Relaxed structures from a DFT study of these cases:
- an O vacancy with added H near the interface of amorphous HfO2 on amorphous InGaZn4O7
- an O vacancy near the interface of amorphous HfO2 on amorphous InGaZn4O7

They can include metastable forms and reference structures, such as a clean host or a free molecule. Learned potentials proposed many of the starting structures, and made any amorphous part.

A periodic cell (Ga11HHf40In11O156Zn44, charge +3), relaxed in r2SCAN:
263
Lattice="11 0 0 0 11 0 0 0 26.5684" pbc="T T T"
O 4.368 8.605 0.135
O 10.915 7.14 0.586
O 2.923 6.488 0.653
In 1.584 2.524 0.816
O 6.751 8.986 0.946
O 9.716 9.53 0.903
Zn 0.173 10.811 1.08
Zn 7.335 7.136 1.157
O 6.179 5.567 1.313
Zn 5.919 1.795 1.431
O 1.34 4.464 1.463
Zn 2.85 8.372 1.481
O 1.851 9.966 1.543
In 7.982 10.526 1.607
O 5.179 10.984 1.568
O 10.929 1.601 1.993
Zn 4.429 6.031 1.952
Zn 3.335 0.038 2.192
Zn 10.187 7.97 2.217
O 7.84 1.454 2.319
O 2.691 1.864 2.452
O 5.487 3.235 2.608
O 8.972 4.139 2.621
Zn 5.545 9.149 2.579
Ga 9.358 2.37 2.735
Zn 6.998 4.38 2.661
O 8.449 7.254 2.797
O 4.243 7.798 2.865
Zn 1.514 5.153 3.22
O 3.494 5.398 3.581
O 7.09 9.949 3.607
Zn 1.033 1.831 3.699
In 3.797 3.209 3.726
O 0.164 6.495 3.65
O 10.296 9.157 3.936
O 4.052 10.553 4.034
In 9.13 5.686 4.104
Zn 5.846 0.263 4.373
O 1.781 3.499 4.431
Zn 8.244 8.643 4.434
O 10.01 1.872 4.478
O 7.191 4.857 4.592
Ga 3.643 7.02 4.589
O 2.23 8.345 4.558
Zn 10.183 10.941 4.697
Ga 0.454 7.938 4.774
O 5.077 2.049 5.038
O 1.331 0.292 5.091
Ga 2.78 10.007 5.173
Zn 6.444 3.338 5.417
O 8.368 7.174 5.678
O 5.112 7.356 5.66
Zn 1.115 4.639 5.899
O 10.136 4.931 5.862
Zn 6.619 6.135 6.023
Zn 9.624 3.038 6.076
O 9.003 10.429 6.147
O 2.443 6.071 6.177
O 6.077 10.827 6.384
O 0.186 7.921 6.595
Zn 5.458 8.964 6.647
Ga 1.264 1.306 6.655
O 7.833 2.398 6.726
Zn 4.734 1.269 6.762
O 5.496 4.501 6.835
Ga 7.75 0.491 6.947
O 0.501 2.928 6.922
O 3.307 9.444 6.896
Zn 3.815 5.256 7.289
In 9.591 6.525 7.319
O 2.93 1.087 7.448
Zn 10.252 9.536 7.363
Zn 2.076 7.653 7.51
O 0.333 0.161 7.785
O 7.807 5.436 7.955
O 6.467 8.312 8.244
In 6.708 3.6 8.365
O 5.327 1.99 8.498
Ga 2.687 10.403 8.485
Zn 0.758 3.852 8.684
O 2.739 4.059 8.704
O 3.632 6.861 8.66
O 7.786 0.253 8.768
O 10.876 5.588 8.766
O 9.486 8.356 8.762
O 1.61 8.965 8.993
Zn 3.43 2.294 9.149
Zn 4.725 8.336 9.276
Ga 0.33 0.893 9.484
In 6.86 6.428 9.486
Zn 5.797 0.507 9.622
O 4.264 10.2 9.592
O 10.79 2.582 9.81
In 7.776 9.322 9.755
O 2.132 0.747 9.93
O 5.48 4.859 9.972
In 3.426 5.473 10.201
In 10.985 8.879 10.326
O 7.427 3.072 10.407
Zn 8.3 1.313 10.46
Ga 10.388 5.849 10.487
O 10.227 10.853 10.464
O 6.152 7.967 10.715
O 8.512 6.08 10.839
O 4.208 1.943 11.085
O 6.941 10.95 11.108
Zn 5.62 3.341 11.307
O 0.473 7.105 11.306
O 8.975 8.862 11.489
In 3.409 10.867 11.532
Zn 8.445 4.234 11.609
O 2.372 4.452 11.674
Zn 10.755 2.587 11.766
O 10.442 4.505 11.768
Zn 2.591 2.602 11.929
O 3.783 6.841 11.889
O 1.74 9.671 12.124
Zn 2.087 7.767 12.295
Ga 5.256 7.853 12.339
Zn 9.415 10.599 12.27
O 9.109 1.583 12.352
Zn 8.395 7.325 12.449
O 4.803 9.626 12.607
O 1.135 1.846 12.906
Zn 6.439 10.809 12.954
O 5.063 4.054 13.109
Zn 3.317 5.12 13.243
Zn 0.303 5.504 13.222
O 6.622 7.103 13.343
O 8.152 4.113 13.543
O 3.808 0.772 13.687
O 6.559 1.653 13.811
O 1.922 6.463 13.846
O 9.642 6.596 13.836
Zn 1.124 10.644 13.764
Ga 8.305 2.293 13.923
Zn 6.498 5.138 13.851
O 10.185 10.007 13.935
O 7.271 9.7 14.306
Zn 4.018 9.88 14.431
Hf 4.744 2.312 14.488
Zn 10.326 8.195 14.598
O 2.897 3.394 14.715
O 10.811 4.172 14.682
O 4.464 7.878 14.802
Hf 1 2.552 14.909
O 2.237 9.485 15.048
O 9.443 1.624 15.245
Hf 9.201 5.217 15.392
Hf 6.558 7.954 15.413
O 1.08 0.673 15.478
H 4.84 5.21 15.499
O 7.255 5.982 15.511
Hf 8.8 10.459 15.469
Hf 2.523 7.441 15.585
O 5.135 4.337 15.803
O 0.535 7.722 16.052
O 8.551 8.38 16.052
O 8.054 3.791 16.251
O 4.72 1.792 16.419
O 7.494 0.664 16.479
O 2.883 5.774 16.597
O 5.697 9.575 16.663
O 10.323 9.936 16.679
O 1.463 3.04 16.817
Hf 1.358 10.205 16.919
Hf 3.263 3.957 16.967
O 5.723 6.938 17.118
O 9.617 5.997 17.179
Hf 8.645 2.189 17.377
O 2.874 8.587 17.373
Hf 6.573 4.947 17.455
Hf 5.811 0.532 17.632
Hf 10.133 7.955 17.575
Hf 4.725 8.394 18.036
O 1.9 0.659 18.114
O 10.107 3.51 18.224
O 10.103 0.983 18.293
O 7.178 3.095 18.423
O 4.757 4.349 18.369
Hf 0.75 2.22 18.583
O 0.495 9.17 18.655
O 7.483 0.583 18.936
O 7.596 5.943 18.893
O 8.716 8.721 18.909
O 4.844 10.213 18.91
O 2.241 3.926 19.097
O 0.154 6.589 19.217
O 5.095 1.702 19.303
Hf 9.473 5.155 19.291
Hf 9.214 10.673 19.663
O 5.533 7.65 19.806
Hf 4.12 3.384 20.111
Hf 7.59 7.736 20.317
Hf 7.128 2.15 20.429
Hf 1.563 5.553 20.369
O 8.557 3.723 20.534
Hf 1.123 8.883 20.49
Hf 4.339 0.134 20.599
O 0.519 2.048 20.575
O 2.602 7.423 20.64
O 2.396 10.405 20.645
O 8.899 1.202 20.91
O 10.805 4.664 20.898
O 8.914 6.481 21.02
O 10.791 10.383 21.03
O 3.255 1.808 21.133
O 5.811 3.585 21.144
O 3.333 4.86 21.343
O 8.236 9.595 21.267
O 6.117 0.62 21.475
Hf 9.927 2.795 21.693
Hf 4.609 7.452 21.676
Hf 1.531 0.841 21.919
O 4.674 9.528 21.852
O 10.954 7.936 22.041
O 6.647 8.03 22.183
O 1.28 5.829 22.467
O 5.634 5.942 22.578
O 7.706 2.578 22.716
Hf 10.016 5.991 22.661
Hf 6.548 10.078 22.72
O 1.473 3.037 22.883
Hf 9.903 9.883 22.903
O 10.76 1.1 23.045
O 1.434 9.709 22.992
Hf 6.424 4.154 23.054
O 10.137 3.985 23.342
Hf 2.724 4.448 23.29
O 3.527 7.457 23.381
O 8.126 5.513 23.506
Hf 1.492 7.665 23.502
O 8.25 10.878 23.589
O 2.538 0.863 23.716
O 4.524 3.478 23.653
O 8.874 8.198 23.731
Hf 7.035 7.151 24.133
O 5.678 0.628 24.256
O 10.897 6.741 24.549
O 6.049 8.96 24.519
Hf 0.34 2.484 24.596
Hf 7.67 1.504 24.675
O 2.376 5.738 24.842
O 10.706 9.732 24.81
Hf 4.062 1.838 24.88
O 7.1 3.579 25.044
Hf 1.814 10.437 24.987
Zn 9.011 4.16 25.063
O 9.435 2.09 25.233
O 5.543 6.104 25.214
O 2.078 8.44 25.307
O 2.312 3.007 25.397
Hf 3.863 7.173 25.472
Hf 9.811 8.141 25.708
O 10.884 4.146 25.815
O 3.611 0.041 25.857
O 8.125 7.083 25.924
O 0.838 0.928 26.035
Hf 5.517 10.185 26.137
Zn 5.835 4.406 26.326
O 7.22 0.422 26.352
O 4.984 2.631 26.445
Hf 1.048 5.67 26.449

A periodic cell (Ga11HHf40In11O156Zn44, charge +3), relaxed in r2SCAN:
263
Lattice="11 0 0 0 11 0 0 0 26.5684" pbc="T T T"
O 4.355 8.597 0.142
O 10.901 7.133 0.586
O 2.911 6.482 0.662
In 1.57 2.519 0.813
O 9.708 9.525 0.905
O 6.738 8.984 0.954
Zn 0.165 10.808 1.084
Zn 7.326 7.135 1.168
O 6.173 5.566 1.301
Zn 5.903 1.799 1.441
O 1.323 4.459 1.466
Zn 2.843 8.369 1.497
O 1.846 9.967 1.539
In 7.977 10.524 1.61
O 5.169 10.988 1.562
O 10.918 1.602 1.986
Zn 4.429 6.03 1.963
Zn 3.326 0.043 2.2
Zn 10.186 7.972 2.224
O 7.83 1.463 2.302
O 2.682 1.869 2.451
O 5.457 3.26 2.58
O 8.961 4.145 2.624
Zn 5.538 9.155 2.598
Ga 9.348 2.377 2.731
Zn 6.985 4.383 2.663
O 8.444 7.265 2.799
O 4.238 7.8 2.871
Zn 1.508 5.167 3.218
O 3.485 5.41 3.592
O 0.162 6.516 3.649
O 7.089 9.962 3.602
Zn 1.023 1.847 3.698
In 3.789 3.22 3.73
O 10.293 9.174 3.938
O 4.058 10.56 4.033
In 9.119 5.699 4.106
Zn 5.852 0.277 4.378
O 1.774 3.515 4.429
Zn 8.248 8.669 4.446
O 10.011 1.886 4.472
O 7.174 4.879 4.585
Ga 3.634 7.031 4.607
O 2.227 8.364 4.564
Zn 10.187 10.956 4.709
Ga 0.451 7.957 4.781
O 5.084 2.069 5.027
O 1.34 0.312 5.09
Ga 2.785 10.024 5.18
Zn 6.442 3.363 5.436
O 8.357 7.193 5.679
O 5.106 7.389 5.666
Zn 1.12 4.668 5.899
O 10.136 4.956 5.86
Zn 6.606 6.162 6.021
Zn 9.634 3.059 6.072
O 8.998 10.448 6.149
O 2.449 6.099 6.191
O 6.09 10.842 6.377
O 0.178 7.944 6.6
Ga 1.277 1.332 6.652
O 7.845 2.431 6.713
Zn 5.453 8.989 6.669
Zn 4.746 1.278 6.753
O 5.497 4.549 6.838
O 0.511 2.956 6.915
O 3.315 9.476 6.906
Ga 7.752 0.525 6.959
Zn 3.815 5.291 7.329
In 9.581 6.555 7.32
Zn 10.247 9.565 7.376
O 2.941 1.122 7.45
Zn 2.069 7.67 7.533
O 0.341 0.188 7.776
O 7.804 5.483 7.978
O 6.455 8.339 8.274
O 5.37 2.027 8.438
In 6.723 3.646 8.365
Ga 2.691 10.436 8.493
Zn 0.76 3.883 8.678
O 2.734 4.107 8.719
O 3.619 6.879 8.713
O 7.831 0.299 8.772
O 10.873 5.618 8.756
O 9.482 8.388 8.778
O 1.611 8.992 8.992
Zn 3.445 2.346 9.135
Zn 4.712 8.361 9.309
Ga 0.34 0.926 9.475
In 6.848 6.487 9.508
O 4.264 10.225 9.612
Zn 5.732 0.652 9.737
O 10.773 2.611 9.783
In 7.769 9.386 9.759
O 2.133 0.767 9.926
O 5.49 4.912 9.991
In 3.431 5.475 10.259
In 10.995 8.915 10.338
Zn 8.329 1.363 10.422
O 7.447 3.12 10.402
Ga 10.377 5.89 10.47
O 10.238 10.885 10.454
O 8.509 6.126 10.843
O 6.145 8.042 10.763
O 4.313 1.968 10.932
O 6.956 10.992 11.107
Zn 5.638 3.388 11.312
O 0.484 7.121 11.296
O 8.974 8.916 11.507
In 3.389 10.863 11.52
Zn 8.452 4.277 11.611
Zn 10.823 2.643 11.729
O 2.458 4.382 11.745
O 10.453 4.548 11.754
O 3.805 6.891 11.94
Zn 2.784 2.537 12.139
O 1.694 9.686 12.093
O 9.137 1.635 12.315
Zn 2.094 7.801 12.265
Zn 9.457 10.659 12.258
Zn 8.375 7.368 12.436
Ga 5.25 7.955 12.393
O 4.776 9.729 12.742
O 1.086 1.877 12.938
Zn 6.485 10.804 12.943
O 5.086 4.052 13.147
Zn 0.323 5.54 13.198
Zn 3.336 5.125 13.317
O 3.648 1.073 13.38
O 6.614 7.133 13.365
O 8.142 4.16 13.547
Zn 1.145 10.752 13.729
O 6.593 1.652 13.776
O 1.93 6.521 13.846
O 9.65 6.629 13.808
Ga 8.325 2.332 13.864
Zn 6.448 5.161 13.904
O 10.216 10.044 13.93
O 7.243 9.697 14.362
Hf 4.816 2.278 14.527
Zn 10.366 8.214 14.562
O 2.908 3.437 14.742
O 10.815 4.223 14.692
Zn 4.143 10.242 14.654
Hf 1.014 2.608 14.908
O 4.562 8.07 14.925
O 2.32 9.642 15.005
O 9.42 1.634 15.215
Hf 9.205 5.282 15.366
Hf 6.611 7.971 15.417
O 1.044 0.737 15.51
Hf 2.581 7.624 15.481
Hf 8.843 10.443 15.464
O 7.191 5.958 15.567
O 4.762 0.752 15.931
O 5.154 3.686 16.019
O 0.61 7.863 16.028
O 8.652 8.336 15.986
O 8.122 3.806 16.227
O 3.072 5.921 16.471
O 7.585 0.588 16.564
H 4.598 6.345 16.712
O 10.315 9.987 16.735
O 1.506 3.096 16.83
Hf 3.272 4.072 16.891
Hf 1.369 10.261 16.915
O 6.033 9.293 16.986
O 9.71 6.024 17.138
O 5.452 6.668 17.113
Hf 8.739 2.185 17.26
O 2.907 8.65 17.336
Hf 6.538 4.698 17.396
Hf 10.203 7.962 17.573
Hf 5.868 0.368 17.663
O 1.89 0.701 18.133
Hf 4.694 8.344 18.131
O 10.131 3.535 18.161
O 10.084 1.021 18.331
O 7.135 2.851 18.303
O 4.685 4.353 18.401
Hf 0.763 2.273 18.601
O 7.578 5.785 18.742
O 0.547 9.187 18.656
O 8.779 8.652 18.922
O 4.698 10.171 18.894
O 7.393 0.324 19.068
O 2.177 3.957 19.147
O 5.035 1.647 19.218
Hf 9.458 5.151 19.24
O 0.167 6.606 19.22
Hf 9.227 10.638 19.641
O 5.568 7.591 19.814
Hf 4.09 3.371 20.105
Hf 7.112 2.059 20.375
O 8.541 3.646 20.408
Hf 1.539 5.545 20.391
Hf 7.603 7.766 20.352
Hf 1.117 8.863 20.501
Hf 4.294 0.128 20.591
O 0.478 2.056 20.584
O 2.626 7.415 20.607
O 2.369 10.398 20.669
O 8.876 1.15 20.904
O 10.751 4.678 20.904
O 8.853 6.428 20.986
O 10.782 10.359 21.043
O 3.221 1.8 21.114
O 5.812 3.523 21.099
O 3.341 4.857 21.349
O 8.242 9.554 21.277
O 6.057 0.625 21.494
Hf 9.853 2.782 21.681
Hf 4.595 7.415 21.688
O 4.662 9.498 21.818
Hf 1.492 0.842 21.915
O 10.938 7.89 22.027
O 6.626 8.019 22.201
O 1.278 5.807 22.476
O 5.63 5.909 22.572
Hf 10.001 5.971 22.642
O 7.747 2.58 22.68
Hf 6.504 10.074 22.737
O 1.485 3.023 22.89
Hf 9.881 9.87 22.908
O 10.738 1.091 23.048
Hf 6.418 4.119 23.014
O 1.402 9.671 22.998
O 10.132 3.971 23.33
Hf 2.729 4.434 23.298
O 3.514 7.436 23.381
O 8.117 5.502 23.489
Hf 1.471 7.64 23.515
O 4.526 3.446 23.63
O 8.227 10.873 23.572
O 2.526 0.833 23.7
O 8.859 8.19 23.736
Hf 7.024 7.132 24.141
O 5.67 0.604 24.248
O 10.877 6.725 24.549
O 6.027 8.945 24.523
Hf 0.332 2.476 24.588
Hf 7.662 1.488 24.682
O 2.366 5.726 24.849
O 10.684 9.726 24.818
Hf 4.049 1.819 24.873
O 7.087 3.566 25.008
Zn 9.003 4.149 25.046
Hf 1.797 10.422 24.984
O 9.424 2.084 25.229
O 5.526 6.096 25.214
O 2.064 8.425 25.311
O 2.315 2.992 25.393
Hf 3.849 7.165 25.483
Hf 9.796 8.131 25.713
O 3.599 0.026 25.847
O 10.88 4.134 25.809
O 8.11 7.072 25.927
O 0.829 0.923 26.028
Hf 5.506 10.173 26.148
O 7.226 0.398 26.339
Zn 5.833 4.395 26.315
O 4.998 2.61 26.421
Hf 1.036 5.663 26.454

A periodic cell (Ga11HHf40In11O156Zn44, charge +3), relaxed in HSE06:
263
Lattice="11 0 0 0 11 0 0 0 26.5684" pbc="T T T"
O 4.36 8.575 0.106
O 2.904 6.471 0.624
O 10.897 7.121 0.564
In 1.548 2.515 0.805
O 6.73 8.972 0.936
O 9.695 9.517 0.887
Zn 7.311 7.115 1.137
Zn 0.162 10.799 1.06
O 6.142 5.554 1.297
Zn 5.889 1.778 1.423
O 1.317 4.456 1.442
Zn 2.831 8.368 1.429
O 5.141 10.968 1.535
O 1.832 9.956 1.551
In 7.96 10.509 1.577
Zn 4.399 6.045 1.948
O 10.909 1.602 1.975
Zn 3.305 0.048 2.199
Zn 10.172 7.953 2.202
O 7.838 1.435 2.269
O 2.66 1.877 2.439
O 5.444 3.221 2.592
O 8.927 4.128 2.632
Zn 5.514 9.164 2.559
Ga 9.334 2.366 2.708
Zn 6.949 4.375 2.661
O 8.435 7.238 2.78
O 4.204 7.815 2.854
Zn 1.494 5.163 3.192
O 3.471 5.418 3.591
O 0.142 6.507 3.649
O 7.06 9.955 3.585
Zn 1.008 1.851 3.692
In 3.767 3.218 3.711
O 10.267 9.166 3.933
O 4.022 10.568 4.039
In 9.092 5.682 4.093
Zn 5.815 0.254 4.399
O 1.762 3.522 4.413
Zn 8.218 8.631 4.383
O 9.99 1.886 4.453
O 7.144 4.873 4.584
Ga 3.625 7.049 4.579
O 2.207 8.358 4.619
Zn 10.15 10.955 4.689
Ga 0.424 7.949 4.771
O 5.041 2.085 5.035
O 1.315 0.315 5.098
Ga 2.76 10.033 5.192
Zn 6.399 3.372 5.447
O 8.319 7.178 5.659
O 5.075 7.4 5.658
O 10.096 4.948 5.842
Zn 1.092 4.659 5.889
Zn 6.561 6.162 5.997
Zn 9.611 3.047 6.056
O 8.957 10.492 6.136
O 2.414 6.078 6.228
O 6.053 10.867 6.4
O 0.122 7.933 6.584
Ga 1.238 1.325 6.662
O 7.811 2.438 6.735
Zn 5.411 8.994 6.694
Zn 4.705 1.319 6.764
O 0.491 2.959 6.917
O 5.458 4.55 6.868
O 3.324 9.51 6.917
Ga 7.717 0.537 6.965
In 9.526 6.536 7.291
Zn 10.197 9.567 7.311
O 2.904 1.136 7.448
Zn 3.783 5.31 7.384
Zn 2.038 7.667 7.512
O 0.273 0.2 7.765
O 7.757 5.489 8.006
O 6.395 8.337 8.311
In 6.699 3.651 8.365
O 5.312 2.058 8.483
Ga 2.693 10.448 8.513
Zn 0.671 3.887 8.691
O 3.573 6.886 8.747
O 9.392 8.401 8.713
O 7.749 0.286 8.786
O 10.768 5.611 8.752
O 2.652 4.138 8.856
O 1.585 9.01 8.939
Zn 3.373 2.35 9.168
Zn 4.668 8.357 9.353
Ga 0.337 0.901 9.473
In 6.816 6.479 9.536
Zn 5.777 0.577 9.605
O 4.257 10.24 9.66
O 10.748 2.57 9.792
In 7.72 9.376 9.779
O 2.129 0.753 9.895
O 5.429 4.946 10.022
In 10.906 8.887 10.171
In 3.374 5.519 10.314
O 7.438 3.122 10.393
Zn 8.274 1.335 10.501
Ga 10.324 5.924 10.476
O 10.251 10.848 10.451
O 6.142 8.049 10.784
O 8.466 6.128 10.879
O 4.156 2.103 11.008
O 6.874 10.995 11.122
O 0.481 7.183 11.16
Zn 5.639 3.369 11.268
O 8.95 8.905 11.465
Zn 8.471 4.271 11.615
In 3.469 10.997 11.565
Zn 10.78 2.6 11.732
O 10.479 4.545 11.701
O 3.773 7.016 11.89
O 2.434 4.637 12.039
O 1.839 9.816 12.132
Zn 2.051 7.911 12.204
O 9.144 1.552 12.347
Zn 2.781 2.72 12.291
Zn 9.563 10.578 12.284
Ga 5.259 8.008 12.399
Zn 8.357 7.407 12.484
O 1.114 1.972 12.934
O 4.81 9.72 12.945
Zn 6.534 10.802 13.01
O 5.216 4.064 13.108
Zn 0.662 5.288 13.072
Zn 3.691 5.37 13.327
O 3.744 1.128 13.431
O 6.568 7.192 13.433
O 8.222 4.102 13.541
O 6.637 1.643 13.84
O 1.46 6.941 13.828
Zn 1.258 10.602 13.793
Ga 8.372 2.287 13.916
Zn 6.578 5.178 13.916
O 9.477 6.655 13.904
O 10.346 9.907 13.929
Zn 10.738 8.014 14.272
O 7.466 9.661 14.3
Hf 4.888 2.432 14.549
O 10.957 4.22 14.633
O 4.162 6.724 14.647
Zn 4.06 10.57 14.721
O 2.931 3.38 14.795
Hf 1.035 2.519 14.934
O 2.552 9.482 15.116
O 9.545 1.608 15.221
Hf 9.306 5.21 15.337
H 4.664 6.42 15.436
O 1.184 0.599 15.46
Hf 6.854 7.978 15.474
Hf 8.994 10.438 15.462
O 7.325 5.941 15.564
Hf 2.397 7.454 15.631
O 4.75 0.993 16.018
O 5.163 3.912 15.954
O 0.534 7.949 16.11
O 8.141 3.761 16.204
O 8.59 8.422 16.221
O 7.617 0.566 16.488
O 5.779 9.364 16.635
O 2.59 5.823 16.729
O 1.52 2.979 16.844
O 10.354 10.015 16.82
Hf 3.231 4.074 16.923
O 5.549 6.808 16.898
Hf 1.405 10.167 16.963
O 9.745 6.008 17.111
Hf 8.682 2.172 17.334
Hf 6.533 4.82 17.343
O 2.917 8.526 17.398
Hf 5.887 0.353 17.591
Hf 10.171 7.939 17.629
Hf 4.749 8.24 18.031
O 1.876 0.626 18.153
O 10.139 3.511 18.158
O 7.132 2.979 18.322
O 10.083 1.025 18.363
O 4.694 4.397 18.384
Hf 0.759 2.224 18.604
O 7.614 5.881 18.749
O 0.571 9.114 18.692
O 4.903 10.085 18.862
O 7.47 0.476 18.961
O 8.756 8.683 18.962
O 2.192 3.901 19.13
O 5.034 1.626 19.154
Hf 9.46 5.123 19.23
O 0.125 6.559 19.23
Hf 9.223 10.645 19.657
O 5.559 7.526 19.779
Hf 4.103 3.351 20.063
Hf 7.597 7.708 20.33
Hf 7.115 2.085 20.368
O 8.553 3.633 20.422
Hf 1.538 5.518 20.358
Hf 4.325 0.089 20.507
Hf 1.137 8.86 20.54
O 0.491 2.034 20.594
O 2.601 7.381 20.627
O 2.397 10.388 20.642
O 8.861 1.138 20.929
O 10.761 4.642 20.89
O 8.869 6.404 20.989
O 10.782 10.35 21.036
O 3.255 1.765 21.076
O 5.8 3.511 21.094
O 3.326 4.822 21.316
O 8.22 9.555 21.275
O 6.065 0.599 21.431
Hf 9.868 2.752 21.678
Hf 4.596 7.407 21.657
O 4.679 9.48 21.77
Hf 1.533 0.833 21.899
O 10.928 7.889 22.045
O 6.626 7.998 22.171
O 1.268 5.793 22.448
O 5.627 5.898 22.55
Hf 10.014 5.937 22.618
O 7.724 2.57 22.676
Hf 6.513 10.059 22.693
O 1.502 3.008 22.89
Hf 9.866 9.868 22.891
O 10.765 1.068 23.039
Hf 6.412 4.114 23.008
O 1.455 9.647 22.958
O 10.139 3.946 23.315
Hf 2.734 4.432 23.259
O 3.513 7.408 23.355
O 8.123 5.491 23.477
Hf 1.469 7.62 23.5
O 4.518 3.447 23.631
O 8.219 10.865 23.563
O 2.527 0.832 23.693
O 8.841 8.204 23.741
Hf 7.03 7.126 24.117
O 5.668 0.603 24.224
O 10.871 6.706 24.534
O 6.021 8.935 24.485
Hf 0.339 2.453 24.578
Hf 7.649 1.48 24.66
O 2.36 5.713 24.819
O 10.712 9.69 24.777
Hf 4.044 1.813 24.865
Hf 1.805 10.407 24.948
O 7.085 3.556 24.994
Zn 9.005 4.125 25.023
O 9.42 2.07 25.199
O 5.531 6.087 25.191
O 2.073 8.412 25.286
O 2.309 2.962 25.413
Hf 3.85 7.146 25.446
Hf 9.793 8.119 25.688
O 3.602 0.004 25.813
O 10.884 4.111 25.796
O 8.112 7.059 25.909
O 0.83 0.896 26.011
Hf 5.503 10.157 26.114
O 7.21 0.383 26.319
Zn 5.827 4.388 26.293
O 5.001 2.598 26.407
Hf 1.029 5.65 26.422
